Relaxed structures: amorphous In72Ga12Sn9Zn7 oxide

A learned potential made each cell by melting and quenching, and DFT then relaxed it at 0 K.

A cell of the glass, with its volume free (Ga5In29O60Sn3Zn3), relaxed in r2SCAN+rVV10:
100
Lattice="10.9935 0 0 0 10.9935 0 0 0 10.9935" pbc="T T T"
Zn 6.604 3.536 0.129
O 8.46 8.606 0.097
O 9.811 5.848 0.34
In 3.3 5.213 0.367
O 6.86 5.448 0.55
O 0.857 8.951 0.501
O 2.587 0.321 0.707
O 6.162 10.353 0.667
O 8.146 2.586 0.848
O 4.39 7.256 0.831
O 5.435 2.11 0.974
O 10.832 2.993 0.999
O 1.539 5.744 1.32
In 10.991 7.277 1.294
O 2.492 2.835 1.623
Zn 5.012 9.106 1.721
In 7.052 1.013 1.939
Ga 8.167 8.894 1.877
Sn 5.83 6.301 2.01
O 4.362 4.835 2.108
In 1.763 9.819 2.156
In 9.437 3.584 2.427
O 6.54 8.137 2.435
O 8.503 10.605 2.439
O 0.424 0.346 2.531
O 9.43 7.776 2.629
In 4.34 2.67 2.664
Ga 1.328 1.942 2.769
O 3.657 9.663 2.874
O 1.162 7.769 3.138
In 2.323 5.989 3.315
O 8.208 2.247 3.453
O 5.657 1.047 3.56
O 6.808 5.536 3.551
O 10.906 2.537 3.822
O 9.857 5.123 3.828
In 9.75 0.594 3.936
O 2.815 1.59 3.98
O 4.112 6.562 4.278
In 10.401 8.012 4.416
In 4.134 10.896 4.508
O 5.009 3.335 4.591
Ga 8.322 5.749 4.639
O 1.999 4.469 4.672
O 10.752 9.996 4.937
In 6.878 2.168 5.056
In 5.507 5.199 5.23
O 8.079 0.279 5.273
In 0.057 3.978 5.4
O 8.391 7.498 5.38
O 5.41 9.447 5.373
Zn 7.272 9.531 5.455
O 2.707 9.703 5.649
In 3.207 2.841 5.662
O 7.538 4.423 5.731
In 4.026 7.967 5.761
O 0.626 7.675 6.062
O 4.363 1.157 6.442
O 9.916 2.502 6.509
Sn 0.904 9.76 6.637
O 10.143 5.356 6.748
O 5.661 6.483 6.857
O 1.634 3.189 7.031
O 7.176 2.182 7.176
O 4.362 4.093 7.179
In 8.505 0.484 7.358
In 7.528 7.421 7.425
In 8.665 3.905 7.544
O 7.623 9.528 7.472
O 10.472 10.962 7.481
O 3.77 8.307 7.733
In 3.934 10.394 7.728
Sn 10.947 6.936 7.81
O 1.962 0.092 7.871
In 0.404 1.768 7.954
In 5.29 2.056 8.195
In 2.617 4.54 8.31
Ga 5.639 5.129 8.366
O 0.83 8.691 8.404
O 7.514 5.436 8.508
O 9.25 7.409 8.649
O 5.634 0.053 8.885
O 1.084 5.8 8.963
O 10.02 3.278 9.172
O 5.866 3.591 9.398
O 4.091 5.735 9.413
O 6.464 7.829 9.392
O 8.456 0.533 9.521
O 3.566 1.75 9.53
In 4.404 7.816 9.665
In 7.286 9.805 9.731
In 1.451 10.097 9.868
O 0.648 1.16 10.028
O 3.538 9.641 9.96
O 2.126 3.817 10.223
In 8.129 6.637 10.325
In 0.151 4.531 10.525
In 9.66 1.745 10.656
In 4.545 0.386 10.803
Ga 2.207 2.001 10.867

A cell of the glass, with its volume free (Ga5In29O62Sn4Zn3), relaxed in r2SCAN+rVV10:
103
Lattice="11.04 0 0 0 11.04 0 0 0 11.04" pbc="T T T"
Sn 4.127 0.305 0.174
In 6.318 2.579 0.349
O 5.872 5.947 0.252
In 1.596 7.632 0.261
O 9.526 10.01 0.483
O 8.038 3.804 0.73
O 5.162 9.722 0.771
In 7.339 10.053 0.785
O 3.493 7.266 0.926
O 2.269 10.978 0.869
Sn 9.407 2.379 1.323
O 7.739 1.081 1.45
O 3.308 4.08 1.376
O 5.019 1.279 1.711
O 10.458 4.059 1.674
O 0.115 1.421 1.764
In 1.306 3.36 1.917
O 0.348 7.839 1.875
O 5.87 3.876 2.041
In 4.675 5.777 1.959
O 8.413 6.094 2.061
Zn 9.946 9.095 2.151
In 10.547 6.044 2.305
Ga 7.61 4.379 2.61
O 8.065 9.182 2.736
In 1.616 0.236 2.831
In 4.27 2.816 2.966
O 1.364 5.239 3.022
O 5.433 7.514 3.007
O 8.431 2.806 3.33
O 10.999 10.179 3.323
In 7.023 0.995 3.4
O 2.303 2.211 3.499
In 7.433 7.327 3.505
O 4.144 4.848 3.871
O 3.05 10.387 4.01
O 7.13 5.309 4.148
Ga 2.595 5.839 4.218
In 4.481 8.898 4.158
O 5.664 2.255 4.445
O 10.314 6.377 4.46
O 6.077 10.489 4.532
O 8.618 0.573 4.948
O 2.977 7.478 4.867
Ga 10.323 10.748 4.871
O 10.802 3.156 5.04
In 5.72 4.477 5.351
Ga 0.005 4.941 5.368
In 8.849 2.605 5.535
O 0.798 0.476 5.591
In 1.682 2.408 5.624
O 1.916 4.679 5.608
O 7.556 7.657 5.626
Zn 5.061 0.882 5.721
Ga 2.502 10.447 5.792
In 7.608 9.849 5.88
O 9.746 9.424 6.001
In 9.574 7.306 6.218
O 4.315 9.505 6.301
O 3.198 1.037 6.415
O 7.302 3.659 6.507
O 4.373 3.395 6.584
O 4.756 6.093 6.662
O 10.096 5.328 6.929
O 1.708 9.231 6.893
In 3.247 7.822 7.056
Sn 3.107 4.768 7.34
O 6.111 0.905 7.389
O 9.397 2.21 7.616
In 6.347 7.162 7.625
O 7.052 9.141 7.722
O 1.875 3.071 7.827
O 1.969 6.331 7.793
In 0.109 9.815 7.957
In 8.501 4.215 8.146
O 10.301 7.786 8.116
Zn 2.625 1.116 8.331
In 5.421 2.727 8.279
In 5.431 10.194 8.417
O 7.602 5.997 8.747
O 9.32 10.341 8.732
O 4.715 8.092 8.768
O 0.846 0.611 8.891
In 8.223 1.016 9.009
O 4.197 4.574 9.033
In 0.101 6.032 8.979
In 0.076 2.584 9.058
O 3.689 10.878 9.309
O 7.139 2.926 9.381
O 10.111 4.308 9.449
In 9.325 8.587 9.922
O 6.588 0.19 10.101
O 0.699 9.086 10.078
O 4.422 2.289 10.286
O 9.753 1.618 10.494
Sn 2.956 4.051 10.466
O 1.641 5.649 10.451
O 9.906 6.725 10.696
O 7.356 8.217 10.702
O 1.505 2.76 10.759
In 5.165 7.855 10.821
In 0.283 0.035 10.927
In 7.944 5.973 10.935

A cell of the glass, with its volume free (Ga5In29O61Sn4Zn2), relaxed in r2SCAN+rVV10:
101
Lattice="10.9699 0 0 0 10.9699 0 0 0 10.9699" pbc="T T T"
O 0.313 8.708 0.075
O 8.396 9.697 0.079
O 3.928 5.026 0.178
O 0.89 6.17 0.2
O 0.909 0.553 0.584
O 5.77 7.15 0.555
In 3.341 3.108 0.886
In 7.623 7.932 1.035
Sn 7.358 0.401 1.087
In 10.231 5.108 1.116
O 3.208 7.706 1.152
O 8.353 5.967 1.279
In 10.209 10.119 1.276
O 6.163 9.817 1.602
O 9.223 0.912 1.667
Sn 1.287 7.618 1.661
In 7.232 4.192 1.819
In 2.309 0.016 2.091
O 6.622 1.967 2.071
O 3.575 1.611 2.24
In 4.205 6.08 2.172
O 0.304 3.848 2.435
O 8.834 8.802 2.491
O 0.805 9.362 2.586
O 3.14 4.235 2.711
O 10.81 6.611 2.692
O 5.904 5.261 2.981
In 10.284 2.153 3.216
O 8.595 3.496 3.265
O 2.412 6.822 3.299
Ga 5.363 9.688 3.26
O 3.581 10 3.394
O 0.915 0.901 3.477
Ga 9.554 7.577 3.661
O 5.105 7.864 3.681
In 1.4 5.048 3.774
In 7.237 1.88 4.105
In 3.461 2.551 4.121
O 8.394 6.319 4.286
Zn 3.173 8.312 4.333
O 9.043 0.698 4.536
In 6.374 6.551 4.644
In 0.128 10.309 4.592
O 6.329 10.648 4.565
O 5.386 2.35 4.887
In 9.228 4.598 5.057
O 9.786 8.743 5.09
O 10.702 3.134 5.317
O 2.646 4.175 5.364
O 1.728 9.046 5.433
O 0.362 5.837 5.523
In 8.057 9.852 5.555
O 3.046 1.187 5.679
O 7.911 2.934 5.833
O 5.682 5.093 5.945
In 5.031 0.65 6.066
O 6.87 8.123 6.183
O 3.531 6.885 6.388
O 0.116 0.281 6.458
Ga 3.927 5.018 6.511
In 9.564 1.704 6.672
In 1.434 7.408 6.682
In 0.955 4.183 6.825
In 2.081 10.693 6.818
O 8.459 5.21 6.941
Ga 6.92 4.046 6.996
O 4.143 9.946 7.123
O 8.081 0.183 7.165
In 4.964 8.07 7.583
In 8.157 7.094 7.686
O 2.878 4.279 7.932
O 5.426 1.401 7.952
O 10.631 3.166 8.149
O 0.916 6.049 8.237
O 5.535 4.126 8.325
O 1.313 8.848 8.296
O 7.954 3.055 8.45
O 9.307 8.628 8.366
O 6.344 6.845 8.532
O 2.398 0.763 8.658
Zn 3.072 2.592 8.831
Ga 9.27 4.244 9.023
In 8.507 10.456 9.055
In 4.416 0.093 9.223
O 3.778 7.093 9.32
O 10.364 0.387 9.405
O 9.215 6.045 9.405
In 10.776 7.475 9.393
O 5.591 9.353 9.416
Sn 6.265 2.559 9.454
In 2.348 5.472 9.746
In 1.267 10.293 9.813
In 5.603 5.598 9.941
O 7.108 0.862 10.152
In 0.106 2.137 10.252
O 4.421 2.076 10.268
O 1.843 3.333 10.34
Sn 4.394 8.433 10.732
O 9.697 3.578 10.765
O 6.627 3.999 10.841
O 3.25 10.104 10.818

A cell of the glass, with its volume free (Ga5In29O60Sn3Zn3), relaxed in r2SCAN+rVV10:
100
Lattice="11.0256 0 0 0 11.0256 0 0 0 11.0256" pbc="T T T"
O 9.133 3.986 0.052
O 5.262 0.176 0.154
In 3.029 7.675 0.156
Sn 2.344 4.56 0.302
In 9.048 10.745 0.746
O 10.683 1.07 0.776
O 4.282 4.195 0.804
In 5.627 2.078 0.885
O 2.476 9.624 0.89
In 8.405 5.661 1.098
In 6.477 8.382 1.231
In 10.525 3.094 1.308
O 1.958 6.178 1.412
O 4.688 7.294 1.357
O 1.585 3.322 1.715
O 0.113 8.316 1.775
O 3.899 1.435 2.206
O 10.224 5.203 2.162
O 7.926 7.287 2.28
In 4.983 5.582 2.436
O 5.895 9.725 2.669
O 6.525 1.818 2.784
In 1.864 9.536 2.762
O 8.899 10.615 2.774
Ga 2.897 2.777 2.897
O 6.949 4.853 2.855
Sn 0.434 6.578 2.892
O 9.784 2.565 3.165
Zn 8.384 1.245 3.507
O 3.88 4.217 3.556
In 5.03 0.374 3.656
O 2.007 7.533 3.841
O 3.546 9.824 4.083
In 8.039 6.381 4.168
In 9.664 9.359 4.176
In 6.436 3.31 4.276
O 4.716 6.677 4.323
O 10.118 7.288 4.301
O 0.66 9.976 4.336
In 5.487 8.679 4.394
O 2.024 2.486 4.519
In 0.061 3.365 4.469
O 0.827 5.276 4.543
Zn 2.784 5.748 4.454
O 7.759 8.395 4.76
O 7.78 1.885 5.24
O 4.839 2.182 5.356
O 6.047 10.574 5.44
In 2.105 8.943 5.538
O 6.382 4.868 5.645
Ga 3.257 3.092 5.799
O 8.865 5.243 5.757
O 9.523 10.319 6.136
O 3.33 4.894 6.204
O 10.637 2.744 6.327
In 10.439 6.451 6.29
Sn 4.952 6.119 6.379
O 5.797 7.972 6.366
In 6.189 1.224 6.749
In 7.599 9.309 6.663
In 9.221 1.368 6.852
O 0.799 7.952 6.903
O 3.174 10.01 6.867
Ga 7.601 4.663 7.134
O 3.487 7.32 7.179
O 2.56 2.579 7.465
O 7.465 2.851 7.626
O 9.135 7.906 7.598
In 10.598 9.432 7.833
O 7.77 0.167 7.861
O 0.381 5.332 7.857
In 4.658 9.006 7.891
O 0.751 0.09 7.985
In 2.885 0.618 7.997
In 0.654 3.235 8.044
O 5.99 5.632 8.073
O 5.027 0.327 8.281
In 1.968 6.598 8.291
O 6.655 8.837 8.61
O 8.561 5.176 8.656
O 10.081 2.069 8.886
In 7.907 7.219 9.237
In 8.161 2.827 9.635
Zn 10.263 5.201 9.677
In 6.679 10.716 9.675
O 3.284 5.737 9.857
O 1.288 7.655 9.948
O 3.988 9.047 9.869
In 0.395 0.653 9.967
In 5.354 5.084 10.008
O 2.5 0.875 10.058
O 10.368 9.766 10.107
O 0.831 3.967 10.159
O 6.203 3.243 10.302
O 9.615 6.838 10.59
O 7.789 1.123 10.833
O 6.787 6.382 10.848
Ga 3.585 10.629 10.852
Ga 10.859 8.161 10.965
O 7.757 9.297 10.962

A cell of the glass, with its volume free (Ga4In28O59Sn4Zn3), relaxed in r2SCAN+rVV10:
98
Lattice="10.8597 0 0 0 10.8597 0 0 0 10.8597" pbc="T T T"
O 0.851 5.317 0.715
O 8.755 6.505 0.737
O 2.914 7.542 0.689
O 7.945 9.258 0.678
O 9.868 0.69 0.769
O 2.042 2.028 0.803
In 6.844 0.212 1.041
O 4.943 10.196 0.997
In 5.047 7.945 1.219
O 0.393 8.382 1.164
Sn 2.777 5.556 1.424
In 9.867 4.753 1.487
In 6.321 4.344 1.746
In 9.693 9.584 1.695
O 2.239 10.36 1.739
Zn 0.679 1.116 1.881
O 4.759 5.713 1.881
O 7.104 2.461 2.141
O 4.589 1.811 2.323
Ga 2.885 2.455 2.447
Ga 8.039 7.002 2.359
Sn 1.948 8.463 2.44
O 10.504 3.001 2.462
O 8.089 5.108 2.795
O 6.397 7.634 2.773
In 8.982 1.734 2.886
O 2.519 4.138 2.902
In 3.963 10.692 2.959
O 7.46 0.106 3.125
O 2.049 6.576 3.055
O 3.916 8.58 3.116
O 10.407 0.119 3.195
O 9.123 8.202 3.294
O 2.229 1.242 3.756
In 6.188 1.828 4.05
O 10.664 5.525 4.081
O 1.139 8.783 4.333
In 5.085 7.255 4.446
Zn 7.984 9.474 4.367
Sn 1.862 5.198 4.567
Zn 10.421 7.426 4.564
O 4.826 0.338 4.73
O 8.192 2.513 4.753
In 8.785 4.606 4.788
In 0.531 10.754 5.034
O 4.907 3.037 5.14
O 3.838 5.717 5.087
O 6.962 5.544 5.382
O 6.627 8.51 5.368
In 3.195 1.958 5.523
O 1.81 3.569 5.749
O 9.176 10.191 5.754
O 4.127 8.379 6.139
O 10.774 1.454 6.244
O 1.432 6.333 6.335
O 9.488 7.498 6.288
In 2.159 8.326 6.304
In 5.45 9.999 6.3
In 5.276 4.635 6.424
O 2.444 0.309 6.462
In 8.68 1.257 6.453
O 9.673 4.544 6.637
O 6.688 0.791 6.671
In 7.412 7.075 6.825
O 0.565 9.401 6.917
In 0.279 3.226 7.195
Ga 9.557 9.194 7.451
O 5.585 6.404 7.61
O 3.631 4.292 7.786
Ga 2.439 5.628 7.828
In 10.289 6.213 7.77
O 6.189 3.328 8.044
In 1.138 0.212 8.105
O 7.843 8.74 8.129
O 8.912 2.466 8.158
O 5.019 10.056 8.355
O 2.68 7.352 8.546
In 6.028 1.119 8.601
O 0.891 4.843 8.564
O 8.332 6.026 8.619
In 4.742 7.999 8.597
O 9.902 10.744 8.61
O 0.686 2.06 9.049
In 7.909 4.084 9.114
O 10.398 7.879 9.062
In 4.716 3.816 9.539
O 4.392 1.73 9.732
O 2.08 10.051 9.653
Sn 9.475 1.453 9.822
In 8.072 7.741 9.989
O 7.443 1.146 10.15
In 1.316 8.144 10.106
O 5.906 7.619 10.267
In 1.155 3.621 10.366
O 9.608 3.488 10.522
O 6.439 4.331 10.589
O 3.115 4.468 10.631
In 3.3 0.367 10.817

A cell of the glass, with its volume free (Ga5In29O60Sn3Zn3), relaxed in r2SCAN+rVV10:
100
Lattice="10.9344 0 0 0 10.9344 0 0 0 10.9344" pbc="T T T"
In 4.206 1.076 0.003
O 8.143 9.433 0.118
In 10.548 3.433 0.388
O 8.904 1.989 0.477
In 4.545 7.391 0.489
O 6.359 3.895 0.603
O 0.2 7.455 0.727
In 1.789 9.087 0.856
In 10.299 0.392 1.137
O 3.656 2.705 1.131
O 9.208 5.023 1.167
O 1.05 4.842 1.271
O 6.502 6.974 1.45
Ga 7.547 8.512 1.645
O 3.988 5.564 1.725
In 7.535 2.833 1.851
O 3.635 8.573 2.038
O 0.28 2.057 2.114
Zn 2.194 2.023 2.191
Sn 10.511 6.253 2.196
O 9.098 7.936 2.445
O 6.446 9.766 2.376
O 0.605 9.874 2.376
Ga 2.448 4.916 2.614
O 6.214 1.57 2.66
O 3.373 0.478 2.853
O 9.25 0.171 2.988
In 5.382 6.227 3.193
O 1.439 6.235 3.443
Sn 4.612 9.776 3.351
O 8.655 3.213 3.519
O 2.795 3.377 3.637
In 9.929 9.205 3.849
Zn 1.725 10.416 3.804
In 7.33 0.162 3.863
In 4.647 2.003 3.984
In 10.225 1.878 4.068
O 9.876 6.017 4.054
O 7.104 5.797 4.254
O 5.403 8.079 4.298
Ga 8.656 4.761 4.517
O 5.464 0.06 4.734
O 1.025 0.921 4.871
O 3.124 9.554 4.9
O 0.021 3.648 4.986
O 4.248 5.725 4.964
O 8.181 9.395 5.131
O 6.094 3.08 5.154
Zn 7.223 7.744 5.229
O 0.399 8.954 5.25
In 0.654 5.626 5.358
O 8.59 1.138 5.47
In 1.803 2.794 5.608
In 3.714 7.686 5.587
O 3.625 1.836 5.856
In 6.007 5.002 6.038
Ga 7.586 2.539 6.122
O 8.349 4.228 6.31
In 2.628 0.027 6.487
O 1.956 6.936 6.483
O 10.144 6.5 6.636
O 6.949 6.703 6.809
O 1.836 4.316 7.04
In 8.396 10.562 7.045
Sn 0.371 8.172 7.104
O 1.407 1.526 7.548
O 6.834 1.762 7.62
In 4.785 2.045 7.611
O 4.898 4.255 7.598
In 3.339 5.622 7.734
O 4.266 7.595 7.683
O 1.692 9.607 7.845
O 9.95 9.444 7.93
O 4.204 10.904 7.88
In 9.333 5.376 8.159
O 7.108 9.512 8.269
O 9.223 0.955 8.52
In 6.304 7.511 8.558
In 0.262 0.298 8.829
In 1.693 3.144 8.91
O 0.211 7.308 8.941
In 3.497 9.267 8.988
O 8.088 4.166 9.297
O 3.823 2.508 9.408
In 7.838 2.139 9.489
O 10.924 4.521 9.474
O 8.284 6.915 9.476
O 2.765 4.946 9.655
In 9.693 8.464 9.923
O 5.457 6.033 10.005
Ga 6.742 10.108 9.976
O 5.366 8.855 10.116
O 0.697 1.892 10.304
In 1.207 6.142 10.318
O 6.255 0.892 10.362
O 2.718 7.725 10.399
O 0.04 10.043 10.59
In 4.432 4.195 10.75
O 2.917 10.484 10.661
In 7.464 5.521 10.857
